Relaxed point defects in Sr3Al2O5Cu2Se2 (I4/mmm)

Each is one defect in a periodic cell, named by the atoms that it adds and removes. Nearby atoms may have rearranged, and its site needn't be the most stable one. Unless it was free, the lattice is the bulk crystal's, which may come from another functional.

One O vacancy (Al18Cu18O44Se18Sr27, charge +2), loosely relaxed in r2SCAN:
125
Lattice="11.4686 0 0 0 11.4686 0 5.7343 5.7343 13.7523" pbc="T T T"
O 3.768 0.036 0.006
O 7.701 0.036 0.005
O 3.766 3.786 0.005
O 7.7 3.786 0.004
Al 11.469 4.13 1.723
Al 11.467 7.646 1.742
Al 11.462 11.161 1.723
Al 3.841 3.781 1.776
Al 7.625 3.781 1.775
Al 3.804 7.644 1.777
Al 7.664 7.644 1.777
Al 3.85 11.511 1.776
Al 7.631 11.51 1.776
O 5.733 3.786 2.035
O 5.738 11.507 2.036
O 3.785 1.91 2.119
O 7.685 1.913 2.118
O 1.704 3.675 2.13
O 9.768 3.671 2.131
O 3.779 5.657 2.066
O 7.689 5.655 2.068
O 11.469 5.851 2.086
O 1.951 7.647 2.06
O 5.733 7.645 2.082
O 9.517 7.644 2.062
O 11.468 9.44 2.086
O 3.779 9.639 2.067
O 7.689 9.633 2.067
O 1.693 11.623 2.132
O 9.758 11.615 2.13
Sr 5.734 1.914 3.747
Sr 1.922 5.743 3.749
Sr 5.732 5.716 3.71
Sr 9.549 5.741 3.749
Sr 1.921 9.552 3.748
Sr 5.734 9.576 3.71
Sr 9.549 9.548 3.75
Sr 1.955 1.913 3.871
Sr 9.515 1.913 3.872
Se 3.835 3.836 5.309
Se 7.638 3.833 5.308
Se 11.47 3.825 5.311
Se 7.638 7.647 5.277
Se 11.469 7.648 5.296
Se 3.834 7.651 5.277
Se 3.836 11.462 5.307
Se 7.635 11.461 5.308
Se 11.468 11.471 5.311
Cu 5.735 3.818 6.901
Cu 9.559 3.825 6.891
Cu 13.377 3.826 6.891
Cu 3.819 5.752 6.883
Cu 7.642 5.75 6.883
Cu 11.465 5.751 6.89
Cu 5.735 7.643 6.873
Cu 9.548 7.643 6.87
Cu 13.39 7.644 6.87
Cu 3.821 9.543 6.884
Cu 7.642 9.542 6.884
Cu 11.464 9.542 6.89
Cu 5.734 11.466 6.901
Cu 9.558 11.458 6.89
Cu 13.377 11.458 6.889
Cu 3.816 13.381 6.887
Cu 7.644 13.379 6.887
Cu 11.464 13.38 6.91
Se 5.731 5.733 8.457
Se 9.552 5.734 8.459
Se 13.377 5.735 8.46
Se 5.73 9.55 8.459
Se 9.552 9.549 8.461
Se 13.376 9.55 8.46
Se 5.73 13.376 8.467
Se 9.552 13.375 8.469
Se 13.376 13.375 8.469
Sr 7.639 7.642 10.014
Sr 11.467 7.643 10.025
Sr 15.292 7.643 10.013
Sr 7.649 11.465 10.011
Sr 11.467 11.452 10.025
Sr 15.282 11.465 10.009
Sr 7.649 15.291 10.01
Sr 11.468 15.303 10.025
Sr 15.281 15.291 10.009
O 7.639 5.727 11.674
O 11.467 5.745 11.718
O 15.294 5.727 11.672
O 5.731 7.643 11.695
O 9.545 7.644 11.675
O 13.388 7.645 11.676
O 11.466 9.544 11.718
O 7.638 9.561 11.672
O 15.295 9.562 11.672
O 5.731 11.475 11.671
O 9.56 11.459 11.7
O 13.372 11.459 11.699
O 7.663 13.379 11.688
O 11.466 13.378 11.651
O 15.27 13.379 11.688
O 5.731 15.282 11.67
O 9.561 15.298 11.7
O 13.372 15.297 11.701
Al 5.733 13.379 11.944
Al 5.732 5.726 11.951
Al 9.553 5.742 11.968
Al 13.381 5.742 11.967
Al 9.552 9.547 11.967
Al 13.38 9.548 11.966
Al 5.733 9.562 11.952
Al 9.589 13.379 11.956
Al 13.344 13.378 11.956
Sr 7.694 11.509 13.638
Sr 15.242 11.508 13.637
Sr 7.694 15.25 13.64
Sr 15.241 15.249 13.637
O 17.197 5.731 13.746
Sr 7.66 7.643 13.667
Sr 11.469 7.646 13.703
Sr 15.275 7.646 13.664
O 5.734 9.558 13.747
Sr 11.467 11.45 13.745
O 5.733 13.38 13.723
O 9.588 13.38 13.75
O 13.346 13.378 13.75
Sr 11.47 15.308 13.746

One O vacancy (Al18Cu18O44Se18Sr27, charge +1, atomic moments summing to 0.4 μB), loosely relaxed in r2SCAN:
125
Lattice="11.4686 0 0 0 11.4686 0 5.7343 5.7343 13.7523" pbc="T T T"
O 3.799 0.014 0
O 7.668 0.014 0
O 3.798 3.807 -0.001
O 7.668 3.809 -0.001
O 11.467 3.828 0.011
O 11.465 11.459 0.01
Al 3.825 3.806 1.776
Al 7.643 3.807 1.776
Al 11.467 4.033 1.767
Al 3.818 7.645 1.777
Al 7.649 7.645 1.778
Al 11.468 7.646 1.766
Al 11.467 11.257 1.767
Al 3.825 11.485 1.776
Al 7.643 11.485 1.776
O 3.795 1.911 2.09
O 7.673 1.912 2.091
O 1.83 3.778 2.081
O 5.734 3.803 2.054
O 9.637 3.779 2.081
O 3.806 5.701 2.067
O 7.661 5.702 2.069
O 11.469 5.812 2.093
O 1.938 7.645 2.064
O 5.733 7.645 2.081
O 9.53 7.646 2.065
O 11.469 9.48 2.094
O 3.806 9.59 2.067
O 7.661 9.589 2.068
O 1.83 11.513 2.08
O 5.734 11.488 2.055
O 9.635 11.512 2.082
Sr 5.733 1.913 3.721
Sr 1.927 5.75 3.741
Sr 5.733 5.724 3.712
Sr 9.544 5.75 3.742
Sr 1.926 9.543 3.742
Sr 9.544 9.542 3.742
Sr 5.733 9.568 3.711
Sr 1.897 1.912 3.756
Sr 9.574 1.912 3.756
Se 3.824 3.825 5.296
Se 7.647 3.825 5.296
Se 11.471 3.836 5.299
Se 3.834 7.648 5.293
Se 7.638 7.648 5.295
Se 11.469 7.648 5.301
Se 3.824 11.472 5.296
Se 7.647 11.471 5.295
Se 11.471 11.46 5.298
Cu 5.734 3.817 6.88
Cu 9.562 3.822 6.882
Cu 13.377 3.823 6.884
Cu 3.82 5.735 6.879
Cu 7.642 5.735 6.879
Cu 11.465 5.74 6.889
Cu 5.734 7.642 6.884
Cu 9.552 7.642 6.879
Cu 13.386 7.642 6.878
Cu 3.819 9.558 6.879
Cu 7.642 9.558 6.88
Cu 11.465 9.553 6.888
Cu 5.734 11.467 6.88
Cu 9.562 11.462 6.882
Cu 13.376 11.462 6.883
Cu 3.815 13.381 6.881
Cu 7.646 13.38 6.881
Cu 11.466 13.381 6.878
Se 5.729 5.728 8.46
Se 9.55 5.731 8.463
Se 13.379 5.733 8.465
Se 5.729 9.554 8.46
Se 9.55 9.551 8.464
Se 13.378 9.551 8.464
Se 5.729 13.375 8.461
Se 9.554 13.376 8.461
Se 13.375 13.376 8.462
Sr 7.64 7.643 10.026
Sr 11.466 7.644 10.031
Sr 15.292 7.644 10.026
Sr 7.646 11.466 10.025
Sr 11.467 11.46 10.027
Sr 15.286 11.466 10.025
Sr 7.646 15.289 10.025
Sr 11.467 15.296 10.027
Sr 15.285 15.289 10.024
O 7.64 5.731 11.681
O 11.467 5.739 11.694
O 15.293 5.73 11.681
O 5.731 7.644 11.701
O 9.548 7.644 11.68
O 13.386 7.645 11.681
O 7.64 9.558 11.681
O 11.467 9.55 11.694
O 15.294 9.559 11.681
O 5.732 11.472 11.681
O 9.557 11.463 11.688
O 13.376 11.464 11.687
O 7.655 13.379 11.687
O 11.466 13.378 11.661
O 15.279 13.379 11.688
O 5.732 15.285 11.679
O 9.558 15.294 11.688
O 13.375 15.293 11.688
Al 5.732 5.728 11.971
Al 9.556 5.736 11.968
Al 13.378 5.736 11.968
Al 5.733 9.56 11.972
Al 9.555 9.553 11.968
Al 13.378 9.554 11.968
Al 5.733 13.379 11.965
Al 9.573 13.379 11.963
Al 13.36 13.379 11.963
Sr 7.66 7.644 13.7
Sr 11.468 7.645 13.732
Sr 15.274 7.645 13.701
Sr 7.68 11.494 13.692
Sr 11.467 11.458 13.747
Sr 15.255 11.494 13.691
O 5.733 13.38 13.743
O 9.577 13.379 13.749
O 13.357 13.379 13.749
Sr 7.68 15.265 13.692
Sr 11.468 15.301 13.747
Sr 15.255 15.265 13.691

One Se vacancy (Al18Cu18O45Se17Sr27, charge -2), relaxed in r2SCAN:
125
Lattice="11.4686 0 0 0 11.4686 0 5.7343 5.7343 13.7523" pbc="T T T"
O 3.836 3.831 -0.001
O 7.638 3.83 0
O 7.637 7.635 0.001
Sr 1.894 1.894 0.06
Sr 9.578 1.893 0.06
Sr 1.895 9.574 0.055
Sr 9.575 9.575 0.059
O 11.469 11.469 0.075
Al 3.822 3.819 1.787
Al 7.651 3.818 1.788
Al 11.47 3.863 1.752
Al 3.822 7.648 1.787
Al 7.65 7.649 1.789
Al 11.469 7.605 1.75
Al 3.864 11.469 1.753
Al 7.609 11.469 1.755
O 11.471 2.024 1.938
O 11.47 9.444 1.934
O 2.026 11.467 1.933
O 9.448 11.467 1.935
Al 11.472 11.467 1.957
O 3.843 1.925 2.069
O 7.631 1.925 2.07
O 1.926 3.84 2.065
O 5.737 3.831 2.081
O 9.546 3.839 2.069
O 3.837 5.733 2.079
O 7.638 5.733 2.079
O 11.47 5.734 2.121
O 1.927 7.626 2.063
O 5.737 7.637 2.08
O 9.545 7.627 2.067
O 3.846 9.544 2.063
O 7.628 9.545 2.065
O 5.736 11.469 2.12
Sr 1.824 1.816 3.68
Sr 9.651 1.815 3.684
Sr 5.737 1.912 3.725
Sr 1.92 5.734 3.718
Sr 5.739 5.736 3.719
Sr 9.552 5.734 3.72
Sr 1.827 9.647 3.678
Sr 5.737 9.559 3.723
Sr 9.647 9.65 3.682
Se 3.815 3.813 5.285
Se 7.663 3.812 5.293
Se 11.472 3.77 5.336
Se 3.817 7.658 5.28
Se 7.659 7.657 5.282
Se 11.473 7.703 5.332
Se 3.744 11.469 5.349
Se 7.722 11.473 5.35
Cu 11.461 9.737 6.78
Cu 9.816 11.476 6.776
Cu 13.103 11.472 6.76
Cu 11.46 13.211 6.791
Cu 5.738 3.829 6.869
Cu 9.565 3.791 6.9
Cu 13.383 3.799 6.893
Cu 3.834 5.738 6.865
Cu 7.636 5.738 6.868
Cu 11.467 5.737 6.866
Cu 5.737 7.635 6.866
Cu 9.559 7.667 6.889
Cu 13.387 7.666 6.89
Cu 3.8 9.554 6.891
Cu 7.667 9.557 6.891
Cu 5.733 11.466 6.861
Cu 3.799 13.382 6.892
Cu 7.679 13.38 6.902
Se 5.733 5.733 8.482
Se 9.546 5.731 8.459
Se 13.388 5.732 8.457
Se 5.732 9.545 8.459
Se 9.543 9.544 8.493
Se 13.387 9.547 8.489
Se 5.733 13.386 8.46
Se 9.545 13.39 8.509
Se 13.392 13.389 8.494
Sr 11.467 7.655 10.019
Sr 7.655 11.465 10.02
Sr 11.468 11.465 9.99
Sr 15.282 11.465 10.018
Sr 11.468 15.283 10.023
Sr 7.637 7.637 10.066
Sr 15.301 7.637 10.061
Sr 7.636 15.301 10.066
Sr 15.302 15.3 10.069
O 11.47 5.736 11.603
O 5.734 11.467 11.601
O 7.651 5.736 11.728
O 15.287 5.736 11.726
O 5.735 7.649 11.725
O 9.561 7.647 11.678
O 13.377 7.647 11.677
O 7.648 9.56 11.68
O 11.47 9.559 11.679
O 15.29 9.56 11.677
O 9.56 11.467 11.678
O 13.378 11.467 11.679
O 7.647 13.374 11.681
O 11.47 13.376 11.677
O 15.29 13.375 11.677
O 5.734 15.286 11.728
O 9.562 15.291 11.683
O 13.377 15.291 11.681
Al 5.735 5.735 12.048
Al 9.58 5.735 11.966
Al 13.359 5.736 11.966
Al 5.734 9.578 11.964
Al 9.558 9.556 11.968
Al 13.382 9.555 11.969
Al 5.734 13.357 11.964
Al 9.558 13.381 11.967
Al 13.381 13.38 11.97
O 9.676 5.737 13.73
O 13.267 5.737 13.731
Sr 11.47 7.67 13.74
O 5.732 9.671 13.728
Sr 7.671 11.468 13.739
Sr 11.47 11.469 13.749
Sr 15.268 11.468 13.739
O 5.733 13.263 13.728
Sr 11.471 15.266 13.738
O 9.57 13.369 13.751

One Se vacancy (Al18Cu18O45Se17Sr27, charge -1, atomic moments summing to 0.4 μB), loosely relaxed in r2SCAN:
125
Lattice="11.4686 0 0 0 11.4686 0 5.7343 5.7343 13.7523" pbc="T T T"
Sr 1.904 1.903 0.024
Sr 9.567 1.903 0.025
O 3.826 3.823 0.004
O 7.645 3.823 0.004
O 3.826 7.645 0.004
O 7.645 7.645 0.005
Sr 1.904 9.566 0.024
Sr 9.567 9.566 0.025
O 11.47 11.468 0.037
Al 3.822 3.819 1.788
Al 7.65 3.819 1.788
Al 11.47 3.84 1.769
Al 3.822 7.65 1.788
Al 11.47 7.629 1.768
Al 7.65 7.65 1.789
Al 3.841 11.469 1.769
Al 7.632 11.469 1.769
Al 11.471 11.468 1.857
O 11.471 1.965 1.997
O 11.471 9.503 1.996
O 1.967 11.469 1.997
O 9.507 11.468 1.998
O 3.829 1.916 2.081
O 7.645 1.916 2.082
O 1.918 3.826 2.078
O 5.736 3.823 2.078
O 9.554 3.827 2.079
O 3.828 5.734 2.076
O 7.646 5.735 2.076
O 11.471 5.735 2.095
O 1.918 7.642 2.078
O 5.736 7.646 2.078
O 9.554 7.642 2.079
O 3.829 9.554 2.08
O 7.645 9.554 2.081
O 5.736 11.469 2.098
Sr 1.853 1.854 3.7
Sr 5.737 1.908 3.725
Sr 9.621 1.855 3.7
Sr 1.912 5.734 3.718
Sr 5.737 5.736 3.715
Sr 9.561 5.734 3.719
Sr 1.853 9.616 3.699
Sr 5.737 9.564 3.723
Sr 9.62 9.615 3.701
Se 3.82 3.816 5.282
Se 7.659 3.818 5.281
Se 11.472 3.775 5.323
Se 3.817 7.659 5.281
Se 7.66 7.658 5.28
Se 11.472 7.695 5.324
Se 3.751 11.471 5.341
Se 7.719 11.473 5.34
Cu 9.826 11.467 6.738
Cu 13.111 11.466 6.736
Cu 11.469 9.719 6.753
Cu 11.466 13.217 6.751
Cu 5.739 3.819 6.868
Cu 9.56 3.8 6.891
Cu 13.385 3.803 6.89
Cu 3.823 5.738 6.867
Cu 7.646 5.738 6.867
Cu 11.467 5.734 6.865
Cu 5.739 7.644 6.867
Cu 9.559 7.662 6.89
Cu 13.387 7.66 6.889
Cu 3.803 9.557 6.891
Cu 7.664 9.557 6.89
Cu 5.735 11.466 6.86
Cu 3.803 13.385 6.892
Cu 7.664 13.387 6.89
Se 5.734 5.73 8.462
Se 9.555 5.731 8.457
Se 13.378 5.731 8.457
Se 13.381 9.549 8.468
Se 5.732 9.553 8.459
Se 9.552 9.551 8.468
Se 5.732 13.376 8.459
Se 9.55 13.379 8.47
Se 13.379 13.377 8.469
Sr 11.468 7.65 10.028
Sr 7.652 11.465 10.028
Sr 11.466 11.467 10.008
Sr 15.286 11.465 10.028
Sr 11.467 15.283 10.03
Sr 7.644 7.643 10.052
Sr 15.294 7.643 10.051
Sr 7.642 15.294 10.052
Sr 15.295 15.293 10.054
O 11.469 5.733 11.646
O 5.734 11.467 11.645
O 7.648 5.735 11.705
O 15.29 5.735 11.704
O 5.734 7.647 11.704
O 9.559 7.646 11.684
O 13.378 7.645 11.684
O 7.647 9.558 11.685
O 11.469 9.557 11.687
O 15.291 9.558 11.685
O 9.557 11.468 11.687
O 13.38 11.468 11.686
O 7.647 13.377 11.685
O 11.469 13.379 11.686
O 15.291 13.377 11.684
O 5.735 15.289 11.706
O 9.558 15.291 11.685
O 13.379 15.291 11.684
Al 5.735 5.734 12.01
Al 9.569 5.734 11.97
Al 13.369 5.734 11.97
Al 5.735 9.568 11.97
Al 9.558 9.557 11.973
Al 13.381 9.556 11.974
Al 5.735 13.367 11.969
Al 9.558 13.38 11.974
Al 13.38 13.38 11.975
O 9.611 5.735 13.744
O 13.33 5.735 13.744
Sr 11.47 7.655 13.746
O 5.735 9.609 13.744
Sr 7.657 11.468 13.745
Sr 15.282 11.469 13.745
O 5.735 13.328 13.743
Sr 11.47 15.282 13.745
Sr 11.47 11.469 13.751

One Sr vacancy (Al18Cu18O45Se18Sr26, charge -2), relaxed in r2SCAN:
125
Lattice="11.4686 0 0 0 11.4686 0 5.7343 5.7343 13.7523" pbc="T T T"
O 3.78 3.779 0.012
O 7.69 3.78 0.011
O 3.78 7.691 0.011
O 7.689 7.69 0.012
Al 3.822 3.822 1.777
Al 7.649 3.822 1.776
Al 11.47 3.824 1.769
Al 3.823 7.648 1.776
Al 7.648 7.648 1.776
Al 11.47 7.647 1.769
Al 3.824 11.47 1.769
Al 7.648 11.47 1.767
Al 11.47 11.47 1.765
O 3.822 1.906 2.082
O 7.651 1.905 2.083
O 11.47 1.912 2.057
O 1.905 3.822 2.082
O 5.736 3.817 2.066
O 9.566 3.823 2.082
O 3.816 5.736 2.066
O 7.656 5.735 2.064
O 11.471 5.736 2.064
O 1.906 7.649 2.082
O 9.566 7.648 2.081
O 5.736 7.657 2.066
O 3.822 9.566 2.082
O 7.65 9.566 2.08
O 11.471 9.56 2.057
O 1.911 11.47 2.056
O 5.736 11.468 2.062
O 9.56 11.47 2.057
Sr 1.909 1.91 3.706
Sr 5.735 1.906 3.704
Sr 9.564 1.91 3.707
Sr 1.911 5.735 3.708
Sr 5.736 5.739 3.68
Sr 9.562 5.735 3.709
Sr 1.91 9.564 3.707
Sr 5.736 9.565 3.708
Sr 9.563 9.562 3.706
Se 3.831 3.836 5.278
Se 7.647 3.832 5.276
Se 11.474 3.832 5.288
Se 3.833 7.644 5.276
Se 7.643 7.646 5.277
Se 11.474 7.647 5.286
Se 3.834 11.474 5.286
Se 7.645 11.474 5.284
Se 11.471 11.473 5.258
Cu 5.739 3.802 6.875
Cu 9.553 3.799 6.902
Cu 13.391 3.797 6.903
Cu 3.803 5.739 6.875
Cu 7.665 5.738 6.874
Cu 11.468 5.739 6.868
Cu 5.738 7.664 6.874
Cu 9.554 7.674 6.904
Cu 13.393 7.67 6.902
Cu 3.799 9.553 6.901
Cu 7.674 9.554 6.904
Cu 11.469 9.578 6.882
Cu 5.739 11.467 6.868
Cu 9.577 11.468 6.881
Cu 13.367 11.468 6.881
Cu 3.797 13.392 6.902
Cu 7.671 13.393 6.901
Cu 11.469 13.366 6.882
Se 5.732 5.732 8.444
Se 9.57 5.733 8.466
Se 13.363 5.731 8.467
Se 5.733 9.567 8.467
Se 9.583 9.581 8.464
Se 13.356 9.576 8.459
Se 5.732 13.364 8.468
Se 9.579 13.359 8.456
Se 13.354 13.358 8.46
Sr 7.66 7.656 10.025
Sr 15.277 7.658 10.025
Sr 7.657 15.281 10.025
Sr 15.279 15.277 10.025
Sr 11.467 7.727 10.052
Sr 7.727 11.469 10.055
Sr 15.21 11.468 10.054
Sr 11.466 15.209 10.052
O 7.642 5.735 11.669
O 11.469 5.735 11.667
O 15.296 5.735 11.668
O 5.734 7.641 11.668
O 9.549 7.639 11.663
O 13.386 7.64 11.664
O 7.639 9.548 11.663
O 15.299 9.548 11.664
O 5.734 11.468 11.669
O 7.638 13.39 11.663
O 15.298 13.389 11.665
O 5.734 15.295 11.669
O 9.548 15.299 11.663
O 13.387 15.298 11.664
O 11.469 9.499 11.834
O 9.502 11.469 11.834
O 13.434 11.469 11.831
O 11.469 13.436 11.833
Al 5.735 5.734 11.959
Al 9.567 5.735 11.953
Al 13.371 5.735 11.952
Al 5.735 9.567 11.954
Al 9.6 9.599 11.978
Al 13.338 9.6 11.977
Al 9.599 13.338 11.977
Al 13.338 13.338 11.978
Al 5.734 13.37 11.953
Sr 11.469 11.47 13.618
O 5.735 5.735 13.739
O 9.556 5.735 13.74
O 13.383 5.734 13.739
Sr 7.655 7.655 13.713
Sr 11.469 7.66 13.731
Sr 15.283 7.655 13.713
O 5.735 9.557 13.741
Sr 7.663 11.469 13.727
Sr 15.277 11.469 13.726
O 5.735 13.382 13.74
Sr 7.655 15.284 13.713
Sr 11.468 15.277 13.727
Sr 15.284 15.284 13.712

One Cu vacancy (Al18Cu17O45Se18Sr27, charge -1), relaxed in r2SCAN:
125
Lattice="11.4686 0 0 0 11.4686 0 5.7343 5.7343 13.7523" pbc="T T T"
Sr 1.91 1.912 0.006
Sr 9.56 1.912 0.007
Sr 9.559 5.736 -0.001
O 0.001 7.647 -0.001
O 3.822 7.646 0
O 7.648 7.646 -0.001
Al 3.822 3.823 1.778
Al 7.651 3.822 1.779
Al 11.47 3.823 1.781
Al 3.82 7.646 1.78
Al 7.652 7.646 1.779
Al 11.47 7.646 1.777
Al 3.821 11.47 1.778
Al 7.65 11.47 1.779
Al 11.47 11.469 1.78
O 3.824 1.912 2.07
O 7.649 1.912 2.069
O 11.469 1.912 2.06
O 1.914 3.824 2.065
O 5.736 3.823 2.064
O 9.559 3.823 2.065
O 3.82 5.735 2.068
O 7.651 5.735 2.069
O 11.471 5.738 2.055
O 1.912 7.647 2.07
O 5.736 7.647 2.069
O 9.56 7.647 2.071
O 3.822 9.558 2.068
O 7.65 9.558 2.067
O 11.47 9.555 2.057
O 1.913 11.469 2.065
O 5.735 11.469 2.065
O 9.559 11.47 2.065
Sr 1.9 1.913 3.737
Sr 5.738 1.915 3.717
Sr 9.573 1.912 3.735
Sr 1.897 5.729 3.725
Sr 5.735 5.731 3.71
Sr 9.579 5.729 3.724
Sr 1.899 9.565 3.724
Sr 5.737 9.562 3.714
Sr 9.572 9.566 3.725
Se 3.827 3.826 5.288
Se 7.648 3.826 5.287
Se 11.468 3.795 5.292
Se 7.649 7.649 5.288
Se 11.47 7.644 5.305
Se 3.826 7.653 5.295
Se 3.823 11.472 5.287
Se 7.649 11.473 5.288
Se 11.476 11.501 5.29
Cu 5.738 3.814 6.869
Cu 9.599 3.781 6.874
Cu 13.341 3.781 6.874
Cu 3.808 5.724 6.875
Cu 7.658 5.724 6.874
Cu 11.468 5.685 6.855
Cu 5.738 7.644 6.874
Cu 9.565 7.643 6.878
Cu 13.375 7.644 6.88
Cu 3.809 9.574 6.875
Cu 7.658 9.572 6.874
Cu 11.467 9.607 6.856
Cu 5.738 11.473 6.869
Cu 9.601 11.508 6.873
Cu 13.343 11.507 6.874
Cu 3.774 13.384 6.889
Cu 7.697 13.382 6.891
Se 5.737 13.378 8.446
Se 5.732 5.725 8.455
Se 9.557 5.735 8.461
Se 13.378 5.734 8.459
Se 5.736 9.557 8.454
Se 9.554 9.555 8.461
Se 13.378 9.556 8.46
Se 9.588 13.375 8.455
Se 13.353 13.376 8.458
Sr 7.648 7.646 10.035
Sr 11.468 7.646 10.031
Sr 15.289 7.646 10.034
Sr 7.652 11.481 10.024
Sr 11.474 11.484 10.01
Sr 15.279 11.48 10.026
Sr 7.653 15.277 10.025
Sr 11.467 15.276 10.013
Sr 15.284 15.276 10.028
O 7.645 5.732 11.679
O 11.468 5.732 11.679
O 15.291 5.733 11.681
O 5.735 7.646 11.68
O 9.556 7.646 11.683
O 13.381 7.646 11.684
O 7.646 9.56 11.68
O 11.469 9.559 11.679
O 15.292 9.559 11.682
O 5.734 11.47 11.676
O 9.559 11.469 11.683
O 13.379 11.468 11.685
O 7.642 13.38 11.691
O 11.468 13.38 11.689
O 15.294 13.379 11.693
O 5.735 15.29 11.678
O 9.557 15.292 11.684
O 13.377 15.291 11.684
Al 5.734 5.73 11.969
Al 9.557 5.732 11.97
Al 13.379 5.731 11.97
Al 5.735 9.563 11.969
Al 9.558 9.561 11.97
Al 13.38 9.561 11.97
Al 5.734 13.38 11.973
Al 9.556 13.381 11.968
Al 13.38 13.38 11.968
O 5.735 5.733 13.749
O 5.735 9.559 13.75
O 9.558 9.557 13.75
Sr 7.646 11.47 13.749
Sr 11.468 11.471 13.745
Sr 11.469 15.29 13.742
Sr 15.292 15.292 13.75
O 9.558 5.734 13.75
O 13.381 5.734 13.751
Sr 11.469 7.645 13.75
O 13.381 9.558 13.751
Sr 7.646 15.291 13.75

One Al vacancy (Al17Cu18O45Se18Sr27, charge -3), loosely relaxed in r2SCAN:
125
Lattice="11.4686 0 0 0 11.4686 0 5.7343 5.7343 13.7523" pbc="T T T"
Sr 1.763 1.765 0.257
Sr 9.704 1.765 0.256
Sr 1.763 9.706 0.257
Sr 9.704 9.705 0.256
Al 3.846 3.847 1.748
Al 7.623 3.847 1.748
Al 3.846 7.624 1.748
Al 7.623 7.624 1.749
Al 11.469 3.93 1.776
Al 11.469 7.542 1.775
Al 3.93 11.469 1.776
Al 7.541 11.469 1.775
O 3.897 1.979 2.033
O 7.574 1.98 2.034
O 1.979 3.897 2.034
O 9.491 3.897 2.034
O 1.979 7.574 2.033
O 9.492 7.574 2.033
O 3.897 9.492 2.034
O 7.575 9.492 2.034
O 11.47 2.202 2.146
O 5.735 3.867 2.076
O 3.867 5.736 2.076
O 7.603 5.736 2.077
O 5.735 7.603 2.076
O 11.47 9.27 2.146
O 2.202 11.47 2.146
O 9.269 11.47 2.147
O 11.47 5.736 2.157
O 5.736 11.47 2.157
Sr 1.867 1.867 3.623
Sr 9.604 1.868 3.623
Sr 1.866 9.605 3.623
Sr 9.606 9.605 3.623
Sr 5.736 1.956 3.711
Sr 1.955 5.737 3.711
Sr 5.735 5.735 3.705
Sr 9.517 5.737 3.711
Sr 5.736 9.518 3.711
Se 3.815 3.817 5.303
Se 7.656 3.82 5.302
Se 11.47 3.837 5.307
Se 11.471 7.638 5.308
Se 3.818 7.657 5.302
Se 7.655 7.656 5.302
Se 3.836 11.472 5.308
Se 7.636 11.473 5.308
Se 11.469 11.471 5.346
Cu 5.735 3.827 6.872
Cu 9.566 3.821 6.88
Cu 13.372 3.822 6.881
Cu 3.826 5.737 6.873
Cu 7.639 5.737 6.874
Cu 11.466 5.736 6.881
Cu 5.736 7.639 6.874
Cu 9.566 7.642 6.88
Cu 13.373 7.643 6.881
Cu 11.465 9.549 6.879
Cu 3.82 9.568 6.879
Cu 7.641 9.567 6.879
Cu 5.735 11.467 6.881
Cu 9.547 11.466 6.88
Cu 13.389 11.466 6.878
Cu 3.821 13.373 6.881
Cu 7.642 13.375 6.881
Cu 11.465 13.391 6.879
Se 5.731 5.731 8.47
Se 9.545 5.73 8.462
Se 13.387 5.731 8.462
Se 5.729 9.544 8.462
Se 9.549 9.548 8.466
Se 13.379 9.55 8.466
Se 5.73 13.389 8.462
Se 9.549 13.381 8.467
Se 13.381 13.38 8.467
Sr 11.466 7.641 10.028
Sr 7.641 11.467 10.028
Sr 11.466 11.467 10.04
Sr 15.291 11.468 10.028
Sr 11.467 15.292 10.028
Sr 7.646 7.647 10.075
Sr 15.287 7.648 10.074
Sr 7.646 15.288 10.074
Sr 15.287 15.289 10.075
O 7.666 5.734 11.644
O 11.467 5.733 11.623
O 15.269 5.734 11.644
O 5.732 7.667 11.643
O 11.467 9.556 11.642
O 5.732 11.468 11.623
O 9.555 11.468 11.642
O 13.378 11.468 11.642
O 11.467 13.38 11.643
O 5.733 15.27 11.644
O 9.573 7.648 11.654
O 13.36 7.648 11.654
O 7.647 9.575 11.654
O 15.287 9.575 11.655
O 7.647 13.362 11.653
O 15.287 13.362 11.654
O 9.573 15.288 11.654
O 13.36 15.287 11.654
Al 5.733 5.735 11.958
Al 9.555 5.734 11.973
Al 13.379 5.734 11.972
Al 9.539 9.54 11.959
Al 13.395 9.54 11.959
Al 5.733 9.557 11.973
Al 5.733 13.38 11.972
Al 9.538 13.397 11.959
Al 13.395 13.396 11.959
O 5.733 5.735 13.688
O 9.649 5.735 13.742
O 13.289 5.735 13.741
Sr 11.468 7.689 13.716
O 5.734 9.649 13.742
O 9.601 9.601 13.722
O 13.336 9.601 13.722
Sr 7.689 11.469 13.716
Sr 11.468 11.469 13.72
Sr 15.247 11.469 13.716
O 5.734 13.289 13.742
O 9.6 13.337 13.722
O 13.336 13.337 13.722
Sr 11.468 15.248 13.716
